Relaxed structures from a DFT study of interstitial H at the ⟨100⟩ edge dislocation in W (Im-3m)

They can include metastable forms and reference structures, such as a clean host or a free molecule. Learned potentials proposed many of the starting structures, and made any amorphous part.

The defect in the dipole's cell (HW588), relaxed in PBEsol with the first 378 atoms held:
589
Lattice="33.445 0 0 0.0809 31.2054 2.2307 0 0 8.9226" pbc="T T T"
W 2.45 0.112 2.232
W 5.795 0.27 2.232
W 12.425 0.322 2.232
W 9.115 0.389 2.233
W 30.802 2.045 2.232
W 0.664 2.185 2.232
W 3.999 2.333 2.232
W 14.274 2.309 2.232
W 7.396 2.539 2.232
W 10.779 2.627 2.232
W 25.859 4.076 2.231
W 19.402 4.161 2.232
W 29.096 4.163 2.231
W 16.137 4.323 2.232
W 32.348 4.284 2.231
W 2.171 4.414 2.232
W 12.809 4.541 2.233
W 5.481 4.56 2.232
W 8.957 4.834 2.232
W 21.084 6.326 2.231
W 24.266 6.288 2.231
W 27.449 6.329 2.231
W 17.896 6.437 2.232
W 30.641 6.422 2.231
W 0.392 6.541 2.232
W 14.69 6.59 2.232
W 3.595 6.667 2.232
W 11.393 6.681 2.233
W 6.807 6.814 2.232
W 22.718 8.534 2.231
W 25.854 8.534 2.232
W 19.59 8.608 2.232
W 28.993 8.598 2.231
W 16.487 8.743 2.232
W 32.126 8.707 2.232
W 1.792 8.837 2.232
W 13.454 8.913 2.232
W 4.85 8.987 2.232
W 7.802 9.185 2.233
W 10.563 9.183 2.232
W 21.205 10.814 2.231
W 24.3 10.77 2.231
W 27.401 10.803 2.231
W 18.135 10.932 2.232
W 30.495 10.9 2.231
W 0.12 11.032 2.232
W 15.109 11.109 2.232
W 3.159 11.185 2.232
W 12.132 11.34 2.232
W 6.156 11.366 2.233
W 9.147 11.52 2.232
W 22.769 13.034 2.231
W 25.846 13.027 2.231
W 19.71 13.134 2.232
W 28.918 13.105 2.231
W 31.969 13.237 2.232
W 16.683 13.304 2.232
W 1.557 13.392 2.232
W 13.679 13.516 2.232
W 4.576 13.559 2.232
W 7.603 13.698 2.233
W 10.657 13.694 2.232
W 30.408 15.446 2.232
W 33.437 15.603 2.232
W 15.21 15.702 2.232
W 3.022 15.76 2.233
W 6.063 15.893 2.233
W 9.124 15.944 2.233
W 12.184 15.875 2.233
W 1.46 17.969 2.232
W 4.512 18.101 2.233
W 13.72 18.072 2.232
W 7.584 18.179 2.233
W 10.661 18.172 2.233
W 2.935 20.306 2.233
W 6.028 20.403 2.233
W 9.13 20.437 2.233
W 12.224 20.392 2.233
W 1.303 22.499 2.233
W 4.436 22.608 2.233
W 7.576 22.673 2.232
W 10.712 22.672 2.233
W 2.789 24.784 2.233
W 5.981 24.877 2.233
W 9.164 24.918 2.233
W 12.345 24.88 2.233
W 4.334 27.044 2.233
W 7.571 27.131 2.233
W 10.794 27.138 2.233
W 2.628 29.161 2.232
W 5.926 29.295 2.233
W 12.462 29.318 2.232
W 9.198 29.371 2.233
W 0.782 0.036 4.463
W 4.119 0.189 4.463
W 14.101 0.205 4.463
W 7.46 0.346 4.463
W 10.766 0.388 4.463
W 32.454 2.115 4.462
W 15.971 2.182 4.463
W 2.324 2.257 4.463
W 5.684 2.424 4.463
W 12.457 2.529 4.462
W 9.075 2.605 4.463
W 21.022 4.102 4.462
W 27.475 4.113 4.462
W 17.77 4.238 4.462
W 30.719 4.221 4.462
W 0.532 4.348 4.462
W 14.488 4.428 4.463
W 3.808 4.481 4.462
W 7.179 4.674 4.463
W 10.594 4.912 4.462
W 22.674 6.297 4.462
W 25.855 6.3 4.462
W 19.489 6.374 4.462
W 29.042 6.37 4.462
W 16.29 6.512 4.463
W 32.237 6.48 4.462
W 1.988 6.603 4.462
W 5.187 6.731 4.463
W 13.061 6.655 4.463
W 8.479 6.904 4.462
W 24.284 8.525 4.462
W 21.151 8.563 4.462
W 27.423 8.559 4.462
W 30.56 8.65 4.462
W 18.032 8.67 4.462
W 0.24 8.77 4.463
W 14.951 8.826 4.463
W 3.329 8.908 4.463
W 11.968 9.009 4.462
W 6.335 9.067 4.464
W 9.197 9.36 4.463
W 22.75 10.782 4.462
W 25.85 10.777 4.462
W 28.95 10.845 4.462
W 19.666 10.865 4.462
W 16.614 11.014 4.463
W 32.033 10.962 4.462
W 1.644 11.107 4.463
W 13.614 11.212 4.463
W 4.661 11.273 4.463
W 7.637 11.475 4.463
W 10.658 11.481 4.463
W 24.307 13.019 4.462
W 21.236 13.073 4.462
W 27.384 13.057 4.462
W 18.192 13.211 4.462
W 30.446 13.166 4.462
W 0.043 13.313 4.463
W 15.179 13.408 4.463
W 3.068 13.475 4.463
W 6.085 13.639 4.463
W 12.176 13.619 4.463
W 9.13 13.722 4.463
W 31.923 15.524 4.463
W 16.715 15.603 4.463
W 1.507 15.683 4.463
W 4.54 15.831 4.463
W 13.7 15.797 4.463
W 7.59 15.933 4.464
W 10.656 15.926 4.463
W 33.387 17.894 4.463
W 2.984 18.04 4.463
W 12.194 18.133 4.463
W 6.046 18.15 4.464
W 9.123 18.187 4.464
W 1.396 20.244 4.463
W 13.764 20.341 4.463
W 4.48 20.361 4.463
W 7.579 20.429 4.463
W 10.68 20.424 4.464
W 2.869 22.557 4.463
W 6.007 22.647 4.463
W 12.279 22.643 4.463
W 9.146 22.681 4.463
W 4.387 24.836 4.464
W 7.574 24.906 4.463
W 10.756 24.91 4.463
W 2.711 26.986 4.463
W 5.955 27.093 4.463
W 9.185 27.148 4.463
W 12.408 27.104 4.463
W 0.975 29.091 4.463
W 4.28 29.231 4.463
W 7.566 29.345 4.463
W 10.829 29.363 4.463
W 32.647 31.17 4.463
W 2.45 0.112 6.693
W 5.795 0.27 6.694
W 12.425 0.322 6.694
W 9.115 0.389 6.694
W 30.802 2.045 6.693
W 0.664 2.185 6.693
W 3.999 2.333 6.693
W 14.274 2.309 6.694
W 7.396 2.539 6.694
W 10.779 2.627 6.694
W 25.859 4.076 6.693
W 19.402 4.161 6.693
W 29.096 4.163 6.693
W 16.137 4.323 6.693
W 32.348 4.284 6.693
W 2.171 4.414 6.693
W 12.809 4.541 6.694
W 5.481 4.56 6.694
W 8.957 4.834 6.694
W 21.084 6.326 6.693
W 24.266 6.288 6.693
W 27.449 6.329 6.693
W 17.896 6.437 6.693
W 30.641 6.422 6.693
W 0.392 6.541 6.693
W 14.69 6.59 6.693
W 3.595 6.667 6.693
W 11.393 6.681 6.694
W 6.807 6.814 6.693
W 22.718 8.534 6.693
W 25.854 8.534 6.693
W 19.59 8.608 6.693
W 28.993 8.598 6.693
W 16.487 8.743 6.693
W 32.126 8.707 6.693
W 1.792 8.837 6.693
W 13.454 8.913 6.693
W 4.85 8.987 6.694
W 7.802 9.185 6.694
W 10.563 9.183 6.694
W 21.205 10.814 6.693
W 24.3 10.77 6.692
W 27.401 10.803 6.693
W 18.135 10.932 6.693
W 30.495 10.9 6.693
W 0.12 11.032 6.693
W 15.109 11.109 6.693
W 3.159 11.185 6.693
W 12.132 11.34 6.693
W 6.156 11.366 6.694
W 9.147 11.52 6.694
W 22.769 13.034 6.693
W 25.846 13.027 6.693
W 19.71 13.134 6.693
W 28.918 13.105 6.693
W 31.969 13.237 6.693
W 16.683 13.304 6.693
W 1.557 13.392 6.693
W 13.679 13.516 6.694
W 4.576 13.559 6.694
W 7.603 13.698 6.694
W 10.657 13.694 6.694
W 30.408 15.446 6.693
W 33.437 15.603 6.694
W 15.21 15.702 6.693
W 3.022 15.76 6.694
W 6.063 15.893 6.694
W 9.124 15.944 6.694
W 12.184 15.875 6.694
W 1.46 17.969 6.694
W 4.512 18.101 6.694
W 13.72 18.072 6.694
W 7.584 18.179 6.694
W 10.661 18.172 6.694
W 2.935 20.306 6.694
W 6.028 20.403 6.694
W 9.13 20.437 6.694
W 12.224 20.392 6.694
W 1.303 22.499 6.694
W 4.436 22.608 6.694
W 7.576 22.673 6.694
W 10.712 22.672 6.694
W 2.789 24.784 6.694
W 5.981 24.877 6.694
W 9.164 24.918 6.694
W 12.345 24.88 6.694
W 4.334 27.044 6.694
W 7.571 27.131 6.694
W 10.794 27.138 6.694
W 2.628 29.161 6.694
W 5.926 29.295 6.694
W 12.462 29.318 6.694
W 9.198 29.371 6.694
W 0.782 0.036 8.924
W 4.119 0.189 8.924
W 14.101 0.205 8.925
W 7.46 0.346 8.925
W 10.766 0.388 8.925
W 32.454 2.115 8.924
W 15.971 2.182 8.924
W 2.324 2.257 8.924
W 5.684 2.424 8.925
W 12.457 2.529 8.924
W 9.075 2.605 8.925
W 21.022 4.102 8.924
W 27.475 4.113 8.924
W 17.77 4.238 8.924
W 30.719 4.221 8.924
W 0.532 4.348 8.924
W 14.488 4.428 8.925
W 3.808 4.481 8.924
W 7.179 4.674 8.924
W 10.594 4.912 8.924
W 22.674 6.297 8.924
W 25.855 6.3 8.924
W 19.489 6.374 8.924
W 29.042 6.37 8.923
W 16.29 6.512 8.924
W 32.237 6.48 8.924
W 1.988 6.603 8.924
W 5.187 6.731 8.925
W 13.061 6.655 8.925
W 8.479 6.904 8.924
W 24.284 8.525 8.924
W 21.151 8.563 8.924
W 27.423 8.559 8.924
W 30.56 8.65 8.924
W 18.032 8.67 8.924
W 0.24 8.77 8.924
W 14.951 8.826 8.924
W 3.329 8.908 8.924
W 11.968 9.009 8.924
W 6.335 9.067 8.925
W 9.196 9.36 8.925
W 22.75 10.782 8.924
W 25.85 10.777 8.924
W 28.95 10.845 8.924
W 19.666 10.865 8.924
W 16.614 11.014 8.925
W 32.033 10.962 8.924
W 1.644 11.107 8.925
W 13.614 11.212 8.924
W 4.661 11.273 8.925
W 7.637 11.475 8.925
W 10.658 11.481 8.925
W 24.307 13.019 8.924
W 21.236 13.073 8.924
W 27.384 13.057 8.924
W 18.192 13.211 8.924
W 30.446 13.166 8.924
W 0.043 13.313 8.925
W 15.179 13.408 8.924
W 3.068 13.475 8.924
W 6.085 13.639 8.925
W 12.176 13.619 8.925
W 9.13 13.722 8.925
W 31.923 15.524 8.924
W 16.715 15.603 8.924
W 1.507 15.683 8.924
W 4.54 15.831 8.924
W 13.7 15.797 8.924
W 7.59 15.933 8.924
W 10.656 15.926 8.924
W 33.387 17.894 8.923
W 2.984 18.04 8.924
W 12.194 18.133 8.924
W 6.046 18.15 8.924
W 9.123 18.187 8.924
W 1.396 20.244 8.924
W 13.764 20.341 8.924
W 4.48 20.361 8.924
W 7.579 20.429 8.924
W 10.68 20.424 8.924
W 2.869 22.557 8.924
W 6.007 22.647 8.924
W 12.279 22.643 8.924
W 9.146 22.681 8.924
W 4.387 24.836 8.924
W 7.574 24.906 8.924
W 10.756 24.91 8.924
W 2.711 26.986 8.924
W 5.955 27.093 8.924
W 9.185 27.148 8.924
W 12.408 27.104 8.924
W 0.975 29.091 8.924
W 4.28 29.231 8.924
W 7.566 29.345 8.924
W 10.829 29.363 8.924
W 32.647 31.17 8.924
H 23.96 24.464 1.905
W 15.821 0.062 2.232
W 24.237 1.835 2.232
W 20.968 1.902 2.231
W 27.503 1.905 2.231
W 17.652 2.073 2.232
W 22.639 4.07 2.231
W 21.247 15.329 2.231
W 24.308 15.262 2.231
W 27.368 15.315 2.231
W 18.22 15.501 2.232
W 22.777 17.509 2.23
W 25.83 17.512 2.231
W 19.749 17.681 2.231
W 28.854 17.65 2.231
W 31.872 17.815 2.232
W 16.746 17.9 2.231
W 24.29 19.684 2.23
W 21.296 19.843 2.23
W 27.275 19.849 2.231
W 30.271 20.022 2.232
W 18.318 20.089 2.231
W 33.31 20.175 2.232
W 15.293 20.274 2.231
W 22.862 21.97 2.228
W 25.639 22.035 2.231
W 28.584 22.222 2.232
W 19.968 22.276 2.23
W 31.638 22.371 2.232
W 16.94 22.461 2.231
W 13.839 22.599 2.232
W 22.004 24.431 2.231
W 26.636 24.407 2.24
W 29.838 24.54 2.233
W 18.739 24.611 2.231
W 33.039 24.666 2.232
W 15.537 24.772 2.231
W 24.191 26.289 2.233
W 20.665 26.644 2.229
W 27.969 26.647 2.233
W 31.26 26.793 2.232
W 1.083 26.923 2.232
W 17.31 26.882 2.23
W 14.032 27.046 2.232
W 22.604 28.637 2.231
W 25.997 28.633 2.228
W 19.175 28.899 2.23
W 29.434 28.874 2.232
W 32.764 29.022 2.232
W 15.779 29.136 2.232
W 24.309 30.811 2.231
W 20.99 30.921 2.231
W 27.623 30.921 2.231
W 17.606 31.144 2.231
W 30.977 31.096 2.232
W 22.606 1.852 4.461
W 25.865 1.854 4.462
W 19.314 1.978 4.461
W 29.146 1.972 4.462
W 24.248 4.06 4.462
W 22.775 15.279 4.462
W 25.841 15.274 4.462
W 19.73 15.406 4.462
W 28.89 15.376 4.462
W 24.303 17.485 4.461
W 21.256 17.581 4.461
W 27.345 17.571 4.462
W 30.362 17.733 4.463
W 18.249 17.793 4.462
W 15.237 17.994 4.462
W 22.781 19.721 4.461
W 25.794 19.743 4.461
W 28.77 19.937 4.462
W 19.813 19.979 4.461
W 31.785 20.101 4.462
W 16.812 20.189 4.461
W 24.239 21.878 4.457
W 27.098 22.146 4.462
W 21.457 22.156 4.46
W 30.101 22.3 4.463
W 18.473 22.37 4.461
W 33.19 22.437 4.463
W 15.396 22.538 4.462
W 24.942 24.362 4.507
W 20.359 24.511 4.461
W 28.242 24.479 4.465
W 31.442 24.604 4.464
W 1.193 24.727 4.463
W 17.145 24.695 4.461
W 13.942 24.835 4.462
W 22.539 26.426 4.468
W 26.275 26.546 4.459
W 29.628 26.728 4.463
W 18.983 26.774 4.461
W 32.899 26.859 4.463
W 15.67 26.969 4.462
W 24.31 28.568 4.453
W 20.921 28.741 4.46
W 27.745 28.78 4.462
W 17.472 29.023 4.461
W 31.107 28.952 4.462
W 14.114 29.236 4.463
W 22.656 30.844 4.461
W 25.959 30.842 4.463
W 19.314 31.022 4.461
W 29.304 31.014 4.463
W 15.821 0.062 6.693
W 24.237 1.835 6.691
W 20.968 1.902 6.692
W 27.503 1.905 6.693
W 17.652 2.073 6.692
W 22.639 4.071 6.693
W 21.247 15.329 6.692
W 24.308 15.262 6.692
W 27.368 15.315 6.692
W 18.22 15.501 6.693
W 22.777 17.51 6.692
W 25.83 17.512 6.692
W 28.854 17.65 6.693
W 19.75 17.682 6.692
W 31.872 17.815 6.693
W 16.746 17.9 6.693
W 24.29 19.689 6.692
W 21.297 19.846 6.691
W 27.275 19.847 6.692
W 30.271 20.024 6.693
W 18.318 20.089 6.692
W 33.31 20.175 6.693
W 15.292 20.274 6.693
W 22.867 21.986 6.691
W 25.631 22.039 6.691
W 28.579 22.226 6.693
W 19.973 22.279 6.691
W 31.637 22.371 6.694
W 16.94 22.461 6.692
W 13.839 22.599 6.693
W 22.006 24.43 6.69
W 26.608 24.418 6.692
W 29.837 24.542 6.694
W 18.739 24.611 6.692
W 33.039 24.667 6.694
W 15.537 24.771 6.693
W 24.195 26.306 6.696
W 20.667 26.64 6.687
W 27.967 26.649 6.693
W 31.261 26.794 6.694
W 1.083 26.923 6.693
W 17.31 26.882 6.692
W 14.032 27.046 6.693
W 22.61 28.634 6.69
W 25.982 28.622 6.693
W 19.176 28.898 6.691
W 29.432 28.874 6.693
W 32.764 29.023 6.693
W 15.779 29.136 6.693
W 24.308 30.807 6.692
W 20.992 30.919 6.691
W 27.621 30.92 6.693
W 17.607 31.144 6.692
W 30.977 31.096 6.693
W 22.606 1.852 8.923
W 25.865 1.853 8.923
W 19.314 1.978 8.923
W 29.146 1.972 8.924
W 24.248 4.06 8.923
W 22.775 15.279 8.923
W 25.841 15.274 8.923
W 19.73 15.406 8.923
W 28.89 15.376 8.923
W 24.303 17.484 8.922
W 21.256 17.58 8.922
W 27.345 17.57 8.923
W 30.362 17.733 8.923
W 18.249 17.792 8.923
W 15.237 17.994 8.924
W 22.78 19.719 8.921
W 25.795 19.741 8.923
W 28.77 19.937 8.923
W 19.813 19.978 8.922
W 31.785 20.102 8.924
W 16.813 20.189 8.923
W 24.241 21.871 8.924
W 27.097 22.148 8.923
W 21.456 22.153 8.92
W 30.1 22.301 8.924
W 18.473 22.37 8.922
W 33.19 22.438 8.924
W 15.396 22.538 8.923
W 24.93 24.361 8.919
W 20.36 24.51 8.921
W 28.241 24.48 8.925
W 31.442 24.604 8.924
W 1.193 24.727 8.924
W 17.146 24.695 8.922
W 13.942 24.835 8.924
W 22.499 26.447 8.904
W 26.279 26.543 8.926
W 29.628 26.728 8.924
W 18.984 26.773 8.921
W 32.9 26.859 8.924
W 15.67 26.969 8.923
W 24.308 28.568 8.932
W 20.914 28.747 8.921
W 27.745 28.779 8.923
W 17.472 29.023 8.923
W 31.106 28.952 8.924
W 14.115 29.236 8.924
W 22.656 30.844 8.922
W 25.959 30.843 8.922
W 19.312 31.023 8.922
W 29.304 31.014 8.924
